Relaxed crystal structures

Eu(OH)2I (P21/m), relaxed in r2SCAN:
{"group": "P2_1/m", "cell": {"a": 6.405, "b": 3.87, "c": 7.766, "beta": 107.12}, "sites": [["Eu", "2e", 0.7862, 0.25, 0.0894], ["O", "2e", 0.0443, 0.75, 0.1467], ["O", "2e", 0.3968, 0.25, 0.078], ["I", "2e", 0.7286, 0.75, 0.4436], ["H", "2e", 0.1356, 0.75, 0.2705], ["H", "2e", 0.3815, 0.25, 0.1981]]}

KEuTi2O6 (Cm), relaxed in r2SCAN:
{"group": "Cm", "cell": {"a": 7.844, "b": 7.69, "c": 5.515, "beta": 134.98}, "sites": [["K", "2a", 0, 0, 0], ["Eu", "2a", 0.4756, 0, -0.0051], ["Ti", "4b", -0.0096, 0.2485, 0.497], ["O", "2a", 0.0507, 0, 0.5078], ["O", "2a", 0.4975, 0, 0.5688], ["O", "4b", 0.2474, 0.2915, 0.4696], ["O", "4b", 0.2722, 0.2272, 0.0042]]}

LaEuO2I2 (P4mm), relaxed in r2SCAN:
{"group": "P4mm", "cell": {"a": 4.085, "c": 9.624}, "sites": [["Eu", "1a", 0, 0, 0.115], ["La", "1b", 0.5, 0.5, 0.8733], ["O", "2c", 0.5, 0, -0.0015], ["I", "1b", 0.5, 0.5, 0.3155], ["I", "1a", 0, 0, 0.6707]]}

La2EuO3I3 (Pmmn), relaxed in r2SCAN:
{"group": "Pmmn", "origin": 2, "cell": {"a": 12.349, "b": 4.117, "c": 9.605}, "sites": [["Eu", "2a", 0.25, 0.25, 0.117], ["La", "4f", 0.5839, 0.25, 0.1234], ["O", "2b", 0.25, 0.75, -0.0004], ["O", "4f", 0.4155, 0.25, -0.0002], ["I", "2a", 0.25, 0.25, 0.6737], ["I", "4f", 0.59, 0.25, 0.6815]]}
